Relaxed crystal structures

NiGaO3 (R3m), relaxed in r2SCAN+U:
{"group": "R3m", "cell": {"a": 3.143, "c": 17.568}, "sites": [["Ni", "3a", 0, 0, 0], ["Ga", "3a", 0, 0, 0.4999], ["O", "3a", 0, 0, 0.1673], ["O", "3a", 0, 0, 0.3857], ["O", "3a", 0, 0, 0.6144]]}

NiGaO3 (P-1), relaxed in r2SCAN+U:
{"group": "P-1", "cell": {"a": 3.07, "b": 5.88, "c": 5.984, "alpha": 102.37, "beta": 103.85, "gamma": 95.15}, "sites": [["Ni", "2i", 0.1681, 0.3278, 0.3232], ["Ga", "2i", 0.4004, 0.1899, 0.8115], ["O", "2i", 0.0056, 0.7516, 0.0093], ["O", "2i", 0.3083, 0.8795, 0.6531], ["O", "2i", 0.3396, 0.4357, 0.6556]]}

NiGaO3 (R3), relaxed in r2SCAN+U:
{"group": "R3", "cell": {"a": 4.959, "c": 13.219}, "sites": [["Ni", "3a", 0, 0, 0.352], ["Ni", "3a", 0, 0, 0.657], ["Ga", "3a", 0, 0, 0.1445], ["Ga", "3a", 0, 0, 0.861], ["O", "9b", 0.3042, 0.98, 0.2497], ["O", "9b", 0.7034, 0.989, 0.7495]]}

NiGaO3 (Imma), relaxed in r2SCAN+U:
{"group": "Imma", "cell": {"a": 16.941, "b": 5.803, "c": 8.218}, "sites": [["Ga", "4e", 0, 0.25, 0.1315], ["Ga", "8i", 0.3313, 0.25, 0.1444], ["Ga", "4b", 0, 0, 0.5], ["Ni", "8i", 0.0872, 0.25, 0.7515], ["Ni", "8f", 0.3311, 0, 0.5], ["O", "8h", 0, 0.9805, 0.2604], ["O", "16j", 0.3367, 0.9888, 0.2727], ["O", "8i", 0.0888, 0.25, 1.0003], ["O", "8i", 0.2432, 0.25, 0.0148], ["O", "8i", 0.4205, 0.25, 1.0019]]}

NiGaO3 (P-1), relaxed in r2SCAN+U:
{"group": "P-1", "cell": {"a": 5.822, "b": 5.823, "c": 13.945, "alpha": 88.91, "beta": 91.3, "gamma": 120.02}, "sites": [["Ni", "1a", 0, 0, 0], ["Ga", "2i", 0.8042, 0.1593, 0.1529], ["Ni", "2i", 0.8207, 0.6646, 0.159], ["Ni", "2i", 0.3107, 0.1645, 0.1641], ["Ga", "2i", 0.31, 0.6572, 0.2813], ["Ni", "2i", 0.6545, 0.3313, 0.3292], ["Ga", "2i", -0.0011, 0.0082, 0.3758], ["Ni", "1f", 0.5, 0, 0.5], ["Ga", "1g", 0, 0.5, 0.5], ["Ga", "1h", 0.5, 0.5, 0.5], ["O", "2i", 0.1468, 0.8685, 0.0893], ["O", "2i", 0.1385, 0.2859, 0.0844], ["O", "2i", 0.705, 0.8417, 0.0805], ["O", "2i", 0.618, 0.3184, 0.0948], ["O", "2i", -0.0084, 0.0077, 0.2417], ["O", "2i", 0.4823, 0.4822, 0.2392], ["O", "2i", 0.4852, 0.0108, 0.2406], ["O", "2i", 0.9618, 0.488, 0.2368], ["O", "2i", 0.8312, 0.1849, 0.4189], ["O", "2i", 0.8225, 0.6541, 0.4195], ["O", "2i", 0.3457, 0.1848, 0.4204], ["O", "2i", 0.3229, 0.6576, 0.418]]}

NiGaO3 (P-1), relaxed in r2SCAN+U:
{"group": "P-1", "cell": {"a": 5.813, "b": 5.801, "c": 27.911, "alpha": 89.43, "beta": 90.61, "gamma": 119.93}, "sites": [["Ni", "1a", 0, 0, 0], ["Ni", "1c", 0, 0.5, 0], ["Ni", "1d", 0.5, 0, 0], ["Ni", "2i", 0.834, 0.165, 0.0789], ["Ni", "2i", 0.6516, 0.8306, 0.1582], ["Ni", "2i", 0.1418, 0.3295, 0.1609], ["Ni", "2i", 0.4817, 0.4991, 0.2435], ["Ni", "2i", 0.3223, 0.1682, 0.3289], ["Ni", "2i", 0.1612, 0.8372, 0.4145], ["Ni", "1b", 0, 0, 0.5], ["Ga", "2i", 0.6367, 0.3266, 0.1553], ["Ga", "2i", 0.1386, 0.8246, 0.2195], ["Ga", "2i", 0.8251, 0.1769, 0.2667], ["Ga", "2i", 0.8225, 0.6696, 0.3289], ["Ga", "2i", 0.3224, 0.6698, 0.3288], ["Ga", "2i", 0.8218, 0.1634, 0.3922], ["Ga", "2i", 0.501, 0.5008, 0.4367], ["Ga", "1g", 0, 0.5, 0.5], ["Ga", "1f", 0.5, 0, 0.5], ["O", "2i", 0.6909, 0.309, 0.0369], ["O", "2i", 0.6926, 0.8788, 0.037], ["O", "2i", 0.1207, 0.309, 0.0371], ["O", "2i", 0.1676, 0.8326, 0.0333], ["O", "2i", 0.9785, 0.0313, 0.1237], ["O", "2i", 0.9736, 0.4519, 0.1211], ["O", "2i", 0.5376, 0.0075, 0.119], ["O", "2i", 0.4496, 0.4825, 0.1261], ["O", "2i", 0.8214, 0.1758, 0.1998], ["O", "2i", 0.3127, 0.6497, 0.1983], ["O", "2i", 0.3154, 0.1778, 0.1992], ["O", "2i", 0.7912, 0.6554, 0.1973], ["O", "2i", 0.6553, 0.3531, 0.2884], ["O", "2i", 0.647, 0.823, 0.2887], ["O", "2i", 0.1707, 0.3532, 0.289], ["O", "2i", 0.1473, 0.826, 0.2879], ["O", "2i", -0.0112, 0.9856, 0.3698], ["O", "2i", -0.0023, 0.5152, 0.3689], ["O", "2i", 0.4761, 0.9849, 0.3694], ["O", "2i", 0.4958, 0.5108, 0.3693], ["O", "2i", 0.3249, 0.6744, 0.46], ["O", "2i", 0.3335, 0.1538, 0.4591], ["O", "2i", 0.8466, 0.6662, 0.4594], ["O", "2i", 0.8267, 0.1719, 0.4597]]}

NiGaO3 (Ibca), relaxed in r2SCAN+U:
{"group": "Ibca", "cell": {"a": 9.257, "b": 9.112, "c": 9.21}, "sites": [["Ni", "8b", 0.25, 0.25, 0.25], ["Ni", "8c", 0.4633, 0, 0.25], ["Ga", "8d", 0.25, 0.4623, 0], ["Ga", "8e", 0, 0.25, 0.4617], ["O", "16f", 0.377, 0.1716, 0.3887], ["O", "16f", 0.3942, 0.3961, 0.1521], ["O", "16f", 0.1612, 0.3882, 0.379]]}

NiGaO3 (Pna21), relaxed in r2SCAN+U:
{"group": "Pna2_1", "cell": {"a": 5.029, "b": 8.589, "c": 9.121}, "sites": [["Ga", "4a", 0.1704, 0.1541, 0], ["Ni", "4a", 0.8222, 0.163, 0.3161], ["Ga", "4a", 0.177, 0.1558, 0.5992], ["Ni", "4a", 0.666, 0.0123, 0.8112], ["O", "4a", 0.9779, 0.3167, 0.4323], ["O", "4a", 0.5347, 0.4881, 0.4381], ["O", "4a", 0.6535, 1.0058, 0.2101], ["O", "4a", 0.1619, 0.1592, 0.204], ["O", "4a", 0.8344, 0.1659, 0.6774], ["O", "4a", 0.5135, 0.1628, 0.9417]]}

NiGaO3 (P21/m), relaxed in r2SCAN+U:
{"group": "P2_1/m", "cell": {"a": 5.818, "b": 2.999, "c": 49.115, "beta": 90.96}, "sites": [["Ni", "2e", 0.1284, 0.25, 0.0213], ["Ni", "2e", 0.6285, 0.25, 0.0213], ["Ni", "2e", 0.3849, 0.75, 0.0639], ["Ni", "2e", 0.8857, 0.75, 0.0639], ["Ni", "2e", 0.1423, 0.25, 0.1067], ["Ni", "2e", 0.6422, 0.25, 0.1063], ["Ni", "2e", 0.4078, 0.75, 0.1492], ["Ni", "2e", 0.8902, 0.75, 0.1491], ["Ga", "2e", 0.1547, 0.25, 0.1931], ["Ga", "2e", 0.6579, 0.75, 0.2105], ["Ga", "2e", 0.1636, 0.75, 0.2545], ["Ga", "2e", 0.6531, 0.25, 0.2711], ["Ga", "2e", 0.9335, 0.75, 0.3162], ["Ga", "2e", 0.4211, 0.25, 0.3308], ["Ga", "2e", 0.928, 0.25, 0.378], ["Ga", "2e", 0.4311, 0.75, 0.3906], ["O", "2e", 0.3783, 0.75, 0.0213], ["O", "2e", 0.8786, 0.75, 0.0213], ["O", "2e", 0.1353, 0.25, 0.064], ["O", "2e", 0.6352, 0.25, 0.0638], ["O", "2e", 0.3882, 0.75, 0.1066], ["O", "2e", 0.8963, 0.75, 0.1065], ["O", "2e", 0.1497, 0.25, 0.152], ["O", "2e", 0.6488, 0.25, 0.1473], ["O", "2e", 0.9279, 0.75, 0.1911], ["O", "2e", 0.3815, 0.75, 0.1913], ["O", "2e", 0.6639, 0.25, 0.2318], ["O", "2e", 0.1572, 0.25, 0.2329], ["O", "2e", 0.4414, 0.75, 0.273], ["O", "2e", 0.8925, 0.75, 0.2745], ["O", "2e", 0.6956, 0.25, 0.312], ["O", "2e", 0.1407, 0.25, 0.3137], ["O", "2e", 0.4302, 0.75, 0.3519], ["O", "2e", 0.923, 0.75, 0.3561], ["O", "2e", 0.2147, 0.25, 0.3956], ["O", "2e", 0.6483, 0.25, 0.3961], ["O", "2e", 0.4734, 0.75, 0.4514], ["O", "2e", 0.385, 0.75, 0.4734], ["O", "2e", 0.9638, 0.25, 0.4526], ["O", "2e", 0.8867, 0.25, 0.4753]]}

NiGaO3 (R3c), relaxed in r2SCAN+U:
{"group": "R3c", "cell": {"a": 4.938, "c": 13.339}, "sites": [["Ni", "6a", 0, 0, 0], ["Ga", "6a", 0, 0, 0.2032], ["O", "18b", 0.006, 0.3054, 0.0961]]}

CoGaO3 (R3c), no spin, relaxed in r2SCAN+U:
{"group": "R3c", "cell": {"a": 4.886, "c": 13.132}, "sites": [["Co", "6a", 0, 0, 0], ["Ga", "6a", 0, 0, 0.204], ["O", "18b", 0.0113, 0.3077, 0.0952]]}

CoGaO3 (R-3), no spin, relaxed in r2SCAN+U:
{"group": "R-3", "cell": {"a": 4.884, "c": 13.201}, "sites": [["Co", "6c", 0, 0, 0.1569], ["Ga", "6c", 0, 0, 0.3604], ["O", "18f", 0.0096, 0.3073, 0.7518]]}

NiGaO3 (P21/c), relaxed in r2SCAN+U:
{"group": "P2_1/n", "cell": {"a": 4.944, "b": 5.024, "c": 7.449, "beta": 90.73}, "sites": [["Ni", "2b", 0.5, 0, 0], ["Ni", "2c", 0.5, 0, 0.5], ["Ga", "4e", 0.9977, 0.0361, 0.2824], ["O", "4e", 0.1337, 0.3884, 0.2248], ["O", "4e", 0.677, 0.3315, 0.0365], ["O", "4e", 0.6749, 0.3005, 0.3927]]}

NiGaO3 (Pnma), relaxed in r2SCAN+U:
{"group": "Pnma", "cell": {"a": 12.457, "b": 5.904, "c": 8.221}, "sites": [["Ni", "4c", 0.0059, 0.25, 0.2178], ["Ni", "8d", 0.1456, 0.5006, 0.4792], ["Ga", "4c", 0.1252, 0.25, 0.8512], ["Ga", "4c", 0.2575, 0.25, 0.2332], ["Ga", "4c", 0.3692, 0.25, 0.6217], ["O", "4c", 0.0016, 0.25, 0.9754], ["O", "4c", 0.0406, 0.25, 0.4559], ["O", "4c", 0.246, 0.25, 0.9901], ["O", "4c", 0.2541, 0.25, 0.4757], ["O", "4c", 0.4552, 0.25, 0.9397], ["O", "8d", 0.1261, 0.5193, 0.7269], ["O", "8d", 0.1416, 0.0212, 0.2376]]}
